Relaxed structures: Cmcm HfSi2(010) on I-42d AgGaS2(103)

9 cells of HfSi2(010) on 2 of AgGaS2(103), with [001] along [3-1-1]; the film is strained by +1.1% and −4.8% in the plane and +1.7% along its normal. The learned potential PET-MAD placed the film on the substrate, for up to three pairs of terminations. DFT then relaxed up to 6 Å on each side of the interface, with the rest of the substrate held and the rest of the film rigid, and the same atoms of each slab alone.

The interface (32 Ag, 32 Ga, 36 Hf, 64 S and 72 Si atoms), relaxed in r2SCAN+rVV10:
236
Lattice="2.8673 10.0291 0 -11.4692 0 0 0 0 51.2" pbc="T T F"
S -4.435 8.575 6.796
S 1.3 8.575 6.796
S -9.808 5.073 7.84
S -4.074 5.073 7.84
Ga -9.109 7.239 8.026
Ga -3.375 7.239 8.026
Ag -5.404 9.498 8.838
Ag 0.331 9.498 8.838
S -9.98 1.527 8.912
S -4.246 1.527 8.912
Ga -8.908 3.453 9.038
Ga -3.174 3.453 9.038
S -7.424 7.66 9.475
S -1.69 7.66 9.475
Ag -5.665 5.848 9.703
Ag 0.069 5.848 9.703
S -7.013 3.687 10.17
S -1.278 3.687 10.17
Ga -5.713 1.808 10.612
Ga 0.022 1.808 10.612
S -4.133 10.019 10.998
S 1.602 10.019 10.998
Ga -8.583 8.153 11.359
Ga -2.849 8.153 11.359
S -4.309 6.441 11.814
S 1.425 6.441 11.814
Ag -8.611 4.349 12.054
Ag -2.876 4.349 12.054
S -10.252 2.457 12.472
S -4.517 2.457 12.472
Ag -8.602 0.576 12.838
Ag -2.867 0.576 12.838
S -7.168 8.527 13.095
S -1.434 8.527 13.095
Ga -5.735 6.82 13.575
Ga 0 6.82 13.575
S -6.951 4.928 13.943
S -1.217 4.928 13.943
Ga -5.735 3.035 14.312
Ga 0 3.035 14.312
S -7.168 1.329 14.792
S -1.434 1.329 14.792
Ag -8.602 9.28 15.049
Ag -2.867 9.28 15.049
S -4.518 7.387 15.418
S 1.216 7.387 15.418
Ag -8.602 5.495 15.786
Ag -2.867 5.495 15.786
S -10.036 3.416 16.043
S -4.301 3.416 16.043
Ga -8.602 1.71 16.523
Ga -2.867 1.71 16.523
S -6.951 9.846 16.892
S -1.217 9.846 16.892
Ga -5.735 7.954 17.261
Ga 0 7.954 17.261
S -7.168 6.248 17.741
S -1.434 6.248 17.741
Ag -5.735 4.169 17.998
Ag 0 4.169 17.998
S -7.386 2.277 18.366
S -1.651 2.277 18.366
Ag -5.735 0.384 18.735
Ag 0 0.384 18.735
S -4.301 8.334 18.992
S 1.434 8.334 18.992
Ga -8.602 6.628 19.472
Ga -2.867 6.628 19.472
S -9.818 4.736 19.84
S -4.084 4.736 19.84
Ga -8.602 2.843 20.209
Ga -2.867 2.843 20.209
S -10.036 1.137 20.689
S -4.301 1.137 20.689
Ag -5.735 9.088 20.946
Ag 0 9.088 20.946
S -7.386 7.195 21.315
S -1.651 7.195 21.315
Ag -5.735 5.303 21.683
Ag 0 5.303 21.683
S -7.168 3.224 21.94
S -1.434 3.224 21.94
Ga -5.735 1.518 22.42
Ga 0 1.518 22.42
S -4.084 9.654 22.789
S 1.651 9.654 22.789
Ga -8.602 7.762 23.157
Ga -2.867 7.762 23.157
S -4.301 6.056 23.638
S 1.434 6.056 23.638
Ag -8.602 3.977 23.895
Ag -2.867 3.977 23.895
S -10.253 2.084 24.263
S -4.518 2.084 24.263
Ag -8.602 0.192 24.632
Ag -2.867 0.192 24.632
S -7.168 8.142 24.889
S -1.434 8.142 24.889
Ga -5.688 6.449 25.392
Ga 0.01 6.44 25.425
S -6.984 4.604 25.8
S -1.33 4.598 25.809
Ga -0.124 2.69 26.012
Ga -5.733 2.724 26.065
S -6.99 0.882 26.476
S -1.447 0.916 26.604
Ag -8.807 8.715 26.73
Ag -2.616 8.857 27.069
S -4.282 6.868 27.169
S 1.046 7.002 27.386
S -9.962 3.184 27.493
Ag -8.48 5.472 27.741
S -4.288 3.043 27.797
Ga -8.648 1.396 27.895
Ag -2.497 5.068 28.096
S -6.808 9.432 28.169
Ga -2.848 1.292 28.355
Ga -5.343 7.79 28.946
S -1.239 9.533 29.112
S -6.936 6.007 29.687
Ga 0.511 7.821 29.657
Ag 0.575 3.489 29.763
S -7.864 2.239 29.859
Ag -5.402 1.901 29.969
S -1.878 2.453 30.026
Ag -4.685 4.684 29.976
S -1.023 5.904 29.966
Ag -8.467 9.593 29.98
Si -4.092 8.461 30.906
Hf -8.147 0.683 31.832
Hf -7.229 4.026 31.752
Hf -6.274 7.307 31.83
Hf -1.867 9.584 31.805
Hf -2.736 6.284 31.885
Hf -0.348 1.762 31.965
Hf -3.627 2.887 32.004
Hf 0.609 5.266 31.977
Hf 1.664 8.463 32.135
Si -9.565 2.982 32.367
Si -7.494 9.568 32.504
Si -5.94 1.785 32.615
Si -4.964 5.134 32.596
Si -8.529 6.227 32.585
Si -2.53 0.609 32.657
Si -1.505 4.038 32.75
Si -0.619 7.473 32.659
Si -4.499 6.976 33.941
Si -3.631 9.941 33.873
Si -9.918 1.262 34.08
Si -5.5 3.474 34.148
Si -8.967 4.521 34.141
Si -2.021 2.318 34.242
Si -1.026 5.73 34.237
Si -8.009 7.923 34.164
Si -0.068 9.036 34.31
Hf -0.653 0.119 34.981
Hf -4.301 1.212 34.96
Hf -7.687 2.298 34.953
Hf 0.262 3.445 34.968
Hf -3.296 4.617 34.966
Hf -6.726 5.702 34.956
Hf 1.244 6.777 34.982
Hf -2.31 7.921 34.994
Hf -5.831 9.062 34.992
Si -8.196 0.671 37.113
Si -2.459 0.67 37.074
Si -5.964 1.784 37.074
Si -0.231 1.786 37.113
Si -9.468 2.899 37.074
Si -3.736 2.9 37.113
Si -7.24 4.014 37.113
Si -1.503 4.013 37.074
Si -5.008 5.128 37.074
Si 0.725 5.129 37.113
Si -8.512 6.242 37.074
Si -2.78 6.243 37.113
Si -6.285 7.357 37.113
Si -0.548 7.356 37.074
Si -4.052 8.471 37.074
Si 1.68 8.472 37.113
Si -7.557 9.585 37.074
Si -1.824 9.586 37.113
Hf -6.446 0.115 39.217
Hf -9.951 1.23 39.217
Hf -1.986 2.344 39.217
Hf -5.491 3.458 39.217
Hf -8.995 4.573 39.217
Hf -1.03 5.687 39.217
Hf -4.535 6.801 39.217
Hf -8.039 7.916 39.217
Hf -0.075 9.03 39.217
Si -0.712 0.115 40.001
Si -4.216 1.23 40.001
Si -7.721 2.344 40.001
Si 0.244 3.458 40.001
Si -3.261 4.573 40.001
Si -6.765 5.687 40.001
Si 1.2 6.801 40.001
Si -2.305 7.916 40.001
Si -5.809 9.03 40.001
Si -8.196 0.672 41.601
Si -0.232 1.786 41.601
Si -3.736 2.901 41.601
Si -7.241 4.015 41.601
Si 0.724 5.129 41.601
Si -2.78 6.244 41.601
Si -6.285 7.358 41.601
Si 1.68 8.472 41.601
Si -1.825 9.587 41.601
Hf -2.461 0.672 42.271
Hf -5.966 1.786 42.271
Hf -9.47 2.9 42.271
Hf -1.505 4.015 42.271
Hf -5.01 5.129 42.271
Hf -8.514 6.243 42.271
Hf -0.55 7.358 42.271
Hf -4.054 8.472 42.271
Hf -7.559 9.586 42.271
Si -0.709 0.118 44.426
Si -4.213 1.232 44.426
Si -7.718 2.347 44.426
Si 0.247 3.461 44.426
Si -3.257 4.575 44.426
Si -6.762 5.69 44.426
Si 1.203 6.804 44.426
Si -2.302 7.918 44.426
Si -5.806 9.033 44.426
Si -6.439 0.116 44.465
Si -9.943 1.23 44.465
Si -1.978 2.345 44.465
Si -5.483 3.459 44.465
Si -8.987 4.573 44.465
Si -1.023 5.688 44.465
Si -4.527 6.802 44.465
Si -8.031 7.916 44.465
Si -0.067 9.031 44.465

The strained slab of Cmcm HfSi2(010) alone (36 Hf and 72 Si atoms), relaxed in r2SCAN+rVV10:
108
Lattice="2.8673 10.0291 0 -11.4692 0 0 0 0 26.88" pbc="T T F"
Si -2.433 0.674 6.713
Si -9.479 2.859 6.704
Si -4.001 8.523 6.736
Hf -8.179 0.679 7.63
Hf -0.226 1.788 7.691
Hf -3.693 2.775 7.749
Hf -1.771 9.588 7.691
Hf -7.343 3.921 7.802
Hf 0.796 4.997 7.766
Hf -2.806 6.372 7.768
Hf -6.143 7.45 7.807
Hf 1.683 8.597 7.75
Si -5.007 5.096 8.209
Si -8.476 6.274 8.223
Si -1.519 4.015 8.343
Si -0.49 7.354 8.341
Si -5.959 1.744 8.402
Si -7.521 9.627 8.406
Si -9.851 1.462 9.677
Si -2.04 2.143 9.714
Si 0.03 9.223 9.718
Si -3.631 9.901 9.663
Si -9.016 4.43 9.774
Si -4.466 6.937 9.773
Si -5.454 3.483 9.89
Si -1.005 5.685 9.905
Si -8.025 7.888 9.897
Hf -0.578 0.127 10.726
Hf -4.301 1.213 10.724
Hf -7.618 2.276 10.73
Hf 0.169 3.444 10.721
Hf -3.23 4.569 10.703
Hf -6.741 5.684 10.704
Hf 1.22 6.799 10.703
Hf -2.182 7.925 10.722
Hf -5.86 9.093 10.731
Si -2.438 0.669 12.814
Si -5.942 1.783 12.814
Si -9.447 2.897 12.814
Si -1.482 4.012 12.814
Si -4.987 5.126 12.814
Si -8.491 6.24 12.814
Si -0.526 7.355 12.814
Si -4.031 8.469 12.814
Si -7.535 9.583 12.814
Si -8.175 0.67 12.853
Si -0.21 1.784 12.853
Si -3.715 2.899 12.853
Si -7.219 4.013 12.853
Si 0.746 5.127 12.853
Si -2.759 6.242 12.853
Si -6.263 7.356 12.853
Si 1.701 8.47 12.853
Si -1.803 9.585 12.853
Hf -6.425 0.114 14.957
Hf -9.93 1.228 14.957
Hf -1.965 2.343 14.957
Hf -5.469 3.457 14.957
Hf -8.974 4.571 14.957
Hf -1.009 5.686 14.957
Hf -4.513 6.8 14.957
Hf -8.018 7.914 14.957
Hf -0.053 9.029 14.957
Si -0.691 0.114 15.741
Si -4.195 1.228 15.741
Si -7.7 2.343 15.741
Si 0.265 3.457 15.741
Si -3.239 4.571 15.741
Si -6.744 5.686 15.741
Si 1.221 6.8 15.741
Si -2.284 7.914 15.741
Si -5.788 9.029 15.741
Si -8.175 0.67 17.341
Si -0.21 1.785 17.341
Si -3.715 2.899 17.341
Si -7.219 4.013 17.341
Si 0.745 5.128 17.341
Si -2.759 6.242 17.341
Si -6.264 7.356 17.341
Si 1.701 8.471 17.341
Si -1.803 9.585 17.341
Hf -2.44 0.67 18.011
Hf -5.944 1.785 18.011
Hf -9.449 2.899 18.011
Hf -1.484 4.013 18.011
Hf -4.989 5.128 18.011
Hf -8.493 6.242 18.011
Hf -0.528 7.356 18.011
Hf -4.033 8.471 18.011
Hf -7.537 9.585 18.011
Si -6.417 0.114 20.205
Si -0.687 0.117 20.166
Si -9.922 1.229 20.205
Si -4.192 1.231 20.166
Si -7.696 2.345 20.166
Si -1.957 2.343 20.205
Si -5.461 3.458 20.205
Si 0.268 3.46 20.166
Si -8.966 4.572 20.205
Si -3.236 4.574 20.166
Si -6.741 5.688 20.166
Si -1.001 5.686 20.205
Si -4.506 6.801 20.205
Si 1.224 6.803 20.166
Si -8.01 7.915 20.205
Si -2.28 7.917 20.166
Si -5.785 9.031 20.166
Si -0.045 9.029 20.205

The interface (32 Ag, 32 Ga, 36 Hf, 64 S and 72 Si atoms), relaxed in r2SCAN+rVV10:
236
Lattice="2.8673 10.0291 0 -11.4692 0 0 0 0 50.4" pbc="T T F"
S -7.665 7.725 6.712
S -1.931 7.725 6.712
S -7.17 3.574 7.165
S -1.436 3.574 7.165
Ag -5.871 9.101 7.364
Ag -0.136 9.101 7.364
Ag -6.27 5.861 7.657
Ag -0.536 5.861 7.657
Ga -6.163 2.175 8.418
Ga -0.428 2.175 8.418
S -6.918 0.061 8.53
S -1.183 0.061 8.53
Ga -8.547 8.092 8.705
Ga -2.812 8.092 8.705
Ag -8.396 4.343 9.248
Ag -2.662 4.343 9.248
S -4.303 6.39 9.217
S 1.432 6.39 9.217
S -10.239 2.534 9.883
S -4.504 2.534 9.883
Ag -8.728 0.529 10.319
Ag -2.993 0.529 10.319
S -7.206 8.451 10.547
S -1.472 8.451 10.547
Ga -5.704 6.783 10.977
Ga 0.03 6.783 10.977
S -6.984 4.914 11.341
S -1.25 4.914 11.341
Ga -5.737 3.056 11.75
Ga -0.002 3.056 11.75
S -7.168 1.329 12.211
S -1.434 1.329 12.211
Ag -8.602 9.28 12.468
Ag -2.867 9.28 12.468
S -4.518 7.387 12.837
S 1.216 7.387 12.837
Ag -8.602 5.495 13.205
Ag -2.867 5.495 13.205
S -10.036 3.416 13.462
S -4.301 3.416 13.462
Ga -8.602 1.71 13.943
Ga -2.867 1.71 13.943
S -6.951 9.846 14.311
S -1.217 9.846 14.311
Ga -5.735 7.954 14.68
Ga 0 7.954 14.68
S -7.168 6.248 15.16
S -1.434 6.248 15.16
Ag -5.735 4.169 15.417
Ag 0 4.169 15.417
S -7.386 2.277 15.785
S -1.651 2.277 15.785
Ag -5.735 0.384 16.154
Ag 0 0.384 16.154
S -4.301 8.334 16.411
S 1.434 8.334 16.411
Ga -8.602 6.628 16.891
Ga -2.867 6.628 16.891
S -9.818 4.736 17.26
S -4.084 4.736 17.26
Ga -8.602 2.843 17.628
Ga -2.867 2.843 17.628
S -10.036 1.137 18.108
S -4.301 1.137 18.108
Ag -5.735 9.088 18.365
Ag 0 9.088 18.365
S -7.386 7.195 18.734
S -1.651 7.195 18.734
Ag -5.735 5.303 19.102
Ag 0 5.303 19.102
S -7.168 3.224 19.359
S -1.434 3.224 19.359
Ga -5.735 1.518 19.84
Ga 0 1.518 19.84
S -4.084 9.654 20.208
S 1.651 9.654 20.208
Ga -8.602 7.762 20.577
Ga -2.867 7.762 20.577
S -4.301 6.056 21.057
S 1.434 6.056 21.057
Ag -8.602 3.977 21.314
Ag -2.867 3.977 21.314
S -10.253 2.084 21.682
S -4.518 2.084 21.682
Ag -8.602 0.192 22.051
Ag -2.867 0.192 22.051
S -7.168 8.142 22.308
S -1.434 8.142 22.308
Ga -5.735 6.436 22.788
Ga 0 6.436 22.788
S -6.951 4.544 23.157
S -1.217 4.544 23.157
Ga -5.735 2.651 23.525
Ga 0 2.651 23.525
S -7.168 0.945 24.005
S -1.434 0.945 24.005
Ag -8.602 8.896 24.262
Ag -2.867 8.896 24.262
S -4.571 7.048 24.703
S 1.221 7.013 24.663
Ag -2.95 5.133 24.936
Ag -8.568 5.082 25.026
S -4.294 3.035 25.259
S -10.092 3.088 25.334
Ga -2.883 1.299 25.694
Ga -8.667 1.375 25.676
S -1.232 9.418 26.071
S -7.032 9.559 26.185
Ga -0.134 7.456 26.444
Ga -5.812 7.697 26.53
S -1.409 5.646 26.841
S -7.384 6.164 27.039
S -6.961 1.902 27.102
Ag -5.755 4.222 27.156
S -1.361 1.853 27.278
Ag 0.334 3.998 27.906
Ag -3 9.719 27.951
S -4.34 7.775 28.434
Ag 2.34 9.802 28.517
S 0.73 7.692 28.606
Ga -8.414 7.165 28.923
S -3.906 4.391 28.961
Ga -2.184 6.069 28.998
Ga -2.494 2.475 29.109
Ga -7.632 2.09 29.187
S -9.776 0.843 29.258
S -4.143 0.841 29.341
S -8.985 4.162 29.263
Hf -3.963 8.023 30.914
Hf -0.413 6.889 30.985
Hf -7.466 9.248 31.105
Hf -2.411 0.288 31.151
Hf -9.399 2.481 31.245
Hf -5.798 1.332 31.252
Hf -1.443 3.639 31.34
Hf -4.865 4.693 31.283
Hf -8.414 5.736 31.281
Si -6.176 6.936 31.747
Si 1.79 8.06 31.772
Si -1.723 9.06 31.811
Si -8.043 0.209 31.857
Si -0.183 1.388 31.926
Si -7.076 3.553 31.894
Si 0.777 4.715 31.909
Si -2.682 5.883 31.906
Si -3.641 2.503 32.031
Si 1.318 6.408 33.439
Si -5.701 8.574 33.41
Si -4.125 0.742 33.454
Si -7.607 1.903 33.476
Si 0.34 3.039 33.549
Si -3.146 4.186 33.545
Si -6.642 5.28 33.459
Si -2.193 7.503 33.493
Si 2.259 9.687 33.458
Hf -9.847 0.789 34.272
Hf -1.882 1.901 34.289
Hf -5.381 3.029 34.306
Hf -8.887 4.154 34.289
Hf -0.891 5.279 34.288
Hf -4.438 6.4 34.292
Hf -7.928 7.495 34.281
Hf 0.049 8.587 34.284
Hf -3.498 9.702 34.277
Si -8.087 0.245 36.387
Si -2.355 0.247 36.426
Si -5.86 1.361 36.426
Si -0.123 1.36 36.387
Si -9.364 2.475 36.426
Si -3.627 2.474 36.387
Si -7.132 3.588 36.387
Si -1.399 3.59 36.426
Si -4.904 4.704 36.426
Si 0.833 4.703 36.387
Si -8.408 5.818 36.426
Si -2.671 5.817 36.387
Si -6.176 6.931 36.387
Si -0.444 6.933 36.426
Si -3.948 8.047 36.426
Si 1.789 8.046 36.387
Si -7.452 9.162 36.426
Si -1.716 9.16 36.387
Hf -4.11 0.805 38.529
Hf -7.614 1.919 38.529
Hf 0.35 3.034 38.529
Hf -3.154 4.148 38.529
Hf -6.659 5.262 38.529
Hf 1.306 6.377 38.529
Hf -2.198 7.491 38.529
Hf -5.703 8.605 38.529
Hf 2.262 9.72 38.529
Si -9.845 0.805 39.314
Si -1.88 1.919 39.314
Si -5.384 3.034 39.314
Si -8.889 4.148 39.314
Si -0.924 5.262 39.314
Si -4.429 6.377 39.314
Si -7.933 7.491 39.314
Si 0.032 8.605 39.314
Si -3.473 9.72 39.314
Si -2.355 0.247 40.914
Si -5.86 1.361 40.914
Si -9.364 2.476 40.914
Si -1.4 3.59 40.914
Si -4.904 4.704 40.914
Si -8.409 5.819 40.914
Si -0.444 6.933 40.914
Si -3.948 8.048 40.914
Si -7.453 9.162 40.914
Hf -8.089 0.247 41.584
Hf -0.125 1.361 41.584
Hf -3.629 2.476 41.584
Hf -7.134 3.59 41.584
Hf 0.831 4.704 41.584
Hf -2.673 5.819 41.584
Hf -6.178 6.933 41.584
Hf 1.787 8.047 41.584
Hf -1.718 9.162 41.584
Si -9.841 0.808 43.739
Si -1.877 1.922 43.739
Si -5.381 3.036 43.739
Si -8.886 4.151 43.739
Si -0.921 5.265 43.739
Si -4.425 6.38 43.739
Si -7.93 7.494 43.739
Si 0.035 8.608 43.739
Si -3.47 9.723 43.739
Si -4.102 0.806 43.778
Si -7.606 1.92 43.778
Si 0.358 3.034 43.778
Si -3.146 4.149 43.778
Si -6.651 5.263 43.778
Si 1.314 6.377 43.778
Si -2.19 7.492 43.778
Si -5.695 8.606 43.778
Si 2.27 9.72 43.778

The interface (32 Ag, 32 Ga, 36 Hf, 64 S and 72 Si atoms), relaxed in r2SCAN+rVV10:
236
Lattice="2.8673 10.0291 0 -11.4692 0 0 0 0 51.2" pbc="T T F"
S -7.665 7.725 6.83
S -1.931 7.725 6.83
S -7.17 3.574 7.283
S -1.436 3.574 7.283
Ag -5.871 9.101 7.482
Ag -0.136 9.101 7.482
Ag -6.27 5.861 7.775
Ag -0.536 5.861 7.775
Ga -6.163 2.175 8.536
Ga -0.428 2.175 8.536
S -6.918 0.061 8.648
S -1.183 0.061 8.648
Ga -8.547 8.092 8.823
Ga -2.812 8.092 8.823
S -4.303 6.39 9.335
S 1.432 6.39 9.335
Ag -8.396 4.343 9.366
Ag -2.662 4.343 9.366
S -10.239 2.534 10.001
S -4.504 2.534 10.001
Ag -8.728 0.529 10.438
Ag -2.993 0.529 10.438
S -7.206 8.451 10.665
S -1.472 8.451 10.665
Ga -5.704 6.783 11.095
Ga 0.03 6.783 11.095
S -6.984 4.914 11.459
S -1.25 4.914 11.459
Ga -5.737 3.056 11.868
Ga -0.002 3.056 11.868
S -7.168 1.329 12.329
S -1.434 1.329 12.329
Ag -8.602 9.28 12.586
Ag -2.867 9.28 12.586
S -4.518 7.387 12.955
S 1.216 7.387 12.955
Ag -8.602 5.495 13.323
Ag -2.867 5.495 13.323
S -10.036 3.416 13.58
S -4.301 3.416 13.58
Ga -8.602 1.71 14.06
Ga -2.867 1.71 14.06
S -6.951 9.846 14.429
S -1.217 9.846 14.429
Ga -5.735 7.954 14.798
Ga 0 7.954 14.798
S -7.168 6.248 15.278
S -1.434 6.248 15.278
Ag -5.735 4.169 15.535
Ag 0 4.169 15.535
S -7.386 2.277 15.903
S -1.651 2.277 15.903
Ag -5.735 0.384 16.272
Ag 0 0.384 16.272
S -4.301 8.334 16.529
S 1.434 8.334 16.529
Ga -8.602 6.628 17.009
Ga -2.867 6.628 17.009
S -9.818 4.736 17.378
S -4.084 4.736 17.378
Ga -8.602 2.843 17.746
Ga -2.867 2.843 17.746
S -10.036 1.137 18.226
S -4.301 1.137 18.226
Ag -5.735 9.088 18.483
Ag 0 9.088 18.483
S -7.386 7.195 18.852
S -1.651 7.195 18.852
Ag -5.735 5.303 19.22
Ag 0 5.303 19.22
S -7.168 3.224 19.477
S -1.434 3.224 19.477
Ga -5.735 1.518 19.957
Ga 0 1.518 19.957
S -4.084 9.654 20.326
S 1.651 9.654 20.326
Ga -8.602 7.762 20.695
Ga -2.867 7.762 20.695
S -4.301 6.056 21.175
S 1.434 6.056 21.175
Ag -8.602 3.977 21.432
Ag -2.867 3.977 21.432
S -10.253 2.084 21.8
S -4.518 2.084 21.8
Ag -8.602 0.192 22.169
Ag -2.867 0.192 22.169
S -7.168 8.142 22.426
S -1.434 8.142 22.426
Ga -5.735 6.436 22.906
Ga 0 6.436 22.906
S -6.951 4.544 23.275
S -1.217 4.544 23.275
Ga -5.735 2.651 23.643
Ga 0 2.651 23.643
S -7.168 0.945 24.123
S -1.434 0.945 24.123
Ag -8.602 8.896 24.38
Ag -2.867 8.896 24.38
S -4.575 7.027 24.847
S 1.223 7.001 24.761
Ag -2.922 5.129 25.052
Ag -8.524 5.154 25.168
S -9.992 3.058 25.317
S -4.32 3.036 25.374
Ga -8.62 1.326 25.85
Ga -2.923 1.288 25.794
S -1.226 9.423 26.189
S -6.928 9.439 26.269
Ga 0.013 7.539 26.628
Ga -5.727 7.559 26.797
S -1.477 5.871 27.001
Ag -6.058 3.777 27.106
Ag -0.114 3.75 27.127
S -7.297 5.971 27.213
S -1.59 1.743 27.548
S -7.481 1.835 27.733
Ag -2.958 10.02 27.88
Ag -8.626 9.829 28.064
S 1.228 7.958 28.502
S -4.077 7.871 28.594
S -4.225 4.415 28.822
Ga -8.868 6.196 28.958
Ga -2.418 6.147 29.09
Ga -2.603 2.802 29.242
S -10.207 4.237 29.157
Ga -8.11 3.219 29.536
S -4.227 0.77 29.864
S -9.981 0.559 30.108
Si -4.081 7.914 30.924
Si -4.907 4.503 30.986
Si -0.664 6.752 31.083
Si -5.967 1.212 31.228
Si -1.487 3.376 31.218
Si -8.393 5.724 31.239
Si -2.493 0.085 31.49
Si -7.563 8.889 31.494
Si -9.413 2.311 31.776
Hf 0.74 4.572 31.991
Hf -8.165 0.017 32.142
Hf -0.217 1.161 32.148
Hf -7.139 3.451 32.066
Hf -2.768 5.668 32.093
Hf -6.151 6.726 32.116
Hf 1.6 7.843 32.061
Hf -1.865 8.992 32.116
Hf -3.724 2.307 32.194
Si -9.938 0.603 34.196
Si -7.679 1.718 34.247
Si -1.996 1.75 34.224
Si -5.458 2.855 34.217
Si 0.242 2.86 34.241
Si -8.981 3.962 34.157
Si -6.724 5.09 34.247
Si -1.009 5.085 34.165
Si -4.5 6.196 34.207
Si 1.215 6.194 34.222
Si -8.013 7.314 34.167
Si -2.293 7.295 34.244
Si -0.07 8.415 34.191
Si -3.548 9.514 34.207
Si 2.141 9.536 34.25
Si -4.212 0.615 34.256
Si -3.234 3.988 34.277
Si -5.769 8.413 34.269
Hf -2.446 0.062 36.362
Hf -5.951 1.177 36.362
Hf -9.455 2.291 36.362
Hf -1.491 3.405 36.362
Hf -4.995 4.52 36.362
Hf -8.5 5.634 36.362
Hf -0.535 6.748 36.362
Hf -4.039 7.863 36.362
Hf -7.544 8.977 36.362
Si -8.181 0.062 37.146
Si -0.217 1.177 37.146
Si -3.721 2.291 37.146
Si -7.226 3.405 37.146
Si 0.739 4.52 37.146
Si -2.765 5.634 37.146
Si -6.27 6.748 37.146
Si 1.695 7.863 37.146
Si -1.81 8.977 37.146
Si -4.195 0.617 38.727
Si -7.699 1.732 38.727
Si 0.265 2.846 38.727
Si -3.239 3.96 38.727
Si -6.744 5.075 38.727
Si 1.221 6.189 38.727
Si -2.283 7.303 38.727
Si -5.788 8.418 38.727
Si 2.177 9.532 38.727
Hf -9.93 0.619 39.511
Hf -1.965 1.733 39.511
Hf -5.47 2.848 39.511
Hf -8.974 3.962 39.511
Hf -1.009 5.076 39.511
Hf -4.514 6.191 39.511
Hf -8.018 7.305 39.511
Hf -0.054 8.419 39.511
Hf -3.558 9.534 39.511
Si -8.178 0.06 41.604
Si -0.213 1.174 41.604
Si -3.717 2.289 41.604
Si -7.222 3.403 41.604
Si 0.743 4.518 41.604
Si -2.762 5.632 41.604
Si -6.266 6.746 41.604
Si 1.699 7.861 41.604
Si -1.806 8.975 41.604
Si -2.445 0.061 41.658
Si -5.949 1.175 41.658
Si -9.454 2.29 41.658
Si -1.489 3.404 41.658
Si -4.994 4.518 41.658
Si -8.498 5.633 41.658
Si -0.533 6.747 41.658
Si -4.038 7.861 41.658
Si -7.542 8.976 41.658
Hf -4.2 0.616 43.72
Hf -7.705 1.73 43.72
Hf 0.26 2.844 43.72
Hf -3.244 3.959 43.72
Hf -6.749 5.073 43.72
Hf 1.216 6.188 43.72
Hf -2.289 7.302 43.72
Hf -5.793 8.416 43.72
Hf 2.172 9.531 43.72
Si -9.935 0.616 44.462
Si -1.97 1.731 44.462
Si -5.474 2.845 44.462
Si -8.979 3.959 44.462
Si -1.014 5.074 44.462
Si -4.519 6.188 44.462
Si -8.023 7.302 44.462
Si -0.058 8.417 44.462
Si -3.563 9.531 44.462

The strained slab of Cmcm HfSi2(010) alone (36 Hf and 72 Si atoms), relaxed in r2SCAN+rVV10:
108
Lattice="2.8673 10.0291 0 -11.4692 0 0 0 0 26.88" pbc="T T F"
Si -2.446 0.002 6.96
Si -5.95 1.117 6.955
Si -9.455 2.231 6.96
Si -1.49 3.345 6.955
Si -4.995 4.46 6.96
Si -8.499 5.574 6.957
Si -0.534 6.689 6.957
Si -4.039 7.802 6.956
Si -7.544 8.918 6.957
Hf -8.18 0.002 7.631
Hf -0.216 1.117 7.631
Hf -3.72 2.231 7.631
Hf -7.225 3.345 7.631
Hf 0.739 4.46 7.631
Hf -2.764 5.574 7.631
Hf -6.27 6.689 7.631
Hf 1.696 7.803 7.631
Hf -1.81 8.917 7.631
Si -9.933 0.56 9.714
Si -1.968 1.674 9.714
Si -5.473 2.788 9.714
Si -8.977 3.903 9.714
Si -1.012 5.017 9.714
Si -4.517 6.131 9.714
Si -8.021 7.246 9.714
Si -0.057 8.36 9.714
Si -3.561 9.474 9.714
Si -4.198 0.56 9.767
Si -7.703 1.674 9.767
Si 0.262 2.788 9.767
Si -3.243 3.903 9.767
Si -6.747 5.017 9.767
Si 1.218 6.131 9.767
Si -2.287 7.246 9.767
Si -5.791 8.36 9.767
Si 2.173 9.474 9.767
Hf -2.446 0.002 11.867
Hf -5.951 1.117 11.867
Hf -9.455 2.231 11.867
Hf -1.49 3.345 11.867
Hf -4.995 4.46 11.867
Hf -8.499 5.574 11.867
Hf -0.535 6.688 11.867
Hf -4.039 7.803 11.867
Hf -7.544 8.917 11.867
Si -8.181 0.002 12.651
Si -0.216 1.117 12.651
Si -3.721 2.231 12.651
Si -7.225 3.345 12.651
Si 0.739 4.46 12.651
Si -2.765 5.574 12.651
Si -6.27 6.688 12.651
Si 1.695 7.803 12.651
Si -1.809 8.917 12.651
Si -4.194 0.557 14.232
Si -7.699 1.672 14.232
Si 0.266 2.786 14.232
Si -3.239 3.9 14.232
Si -6.743 5.015 14.232
Si 1.222 6.129 14.232
Si -2.283 7.243 14.232
Si -5.787 8.358 14.232
Si 2.177 9.472 14.232
Hf -9.93 0.559 15.015
Hf -1.965 1.673 15.015
Hf -5.469 2.788 15.015
Hf -8.974 3.902 15.015
Hf -1.009 5.016 15.015
Hf -4.514 6.131 15.015
Hf -8.018 7.245 15.015
Hf -0.053 8.359 15.015
Hf -3.558 9.474 15.015
Si -8.177 0 17.109
Si -0.213 1.114 17.109
Si -3.717 2.229 17.109
Si -7.222 3.343 17.109
Si 0.743 4.457 17.109
Si -2.761 5.572 17.109
Si -6.266 6.686 17.109
Si 1.699 7.8 17.109
Si -1.806 8.915 17.109
Si -2.445 0.001 17.163
Si -5.949 1.115 17.163
Si -9.454 2.23 17.163
Si -1.489 3.344 17.163
Si -4.993 4.458 17.163
Si -8.498 5.573 17.163
Si -0.533 6.687 17.163
Si -4.038 7.801 17.163
Si -7.542 8.916 17.163
Hf -4.2 0.556 19.225
Hf -7.704 1.67 19.225
Hf 0.26 2.784 19.225
Hf -3.244 3.899 19.225
Hf -6.749 5.013 19.225
Hf 1.216 6.127 19.225
Hf -2.288 7.242 19.225
Hf -5.793 8.356 19.225
Hf 2.172 9.47 19.225
Si -9.934 0.556 19.966
Si -1.97 1.671 19.966
Si -5.474 2.785 19.966
Si -8.979 3.899 19.966
Si -1.014 5.014 19.966
Si -4.518 6.128 19.966
Si -8.023 7.242 19.966
Si -0.058 8.357 19.966
Si -3.563 9.471 19.966
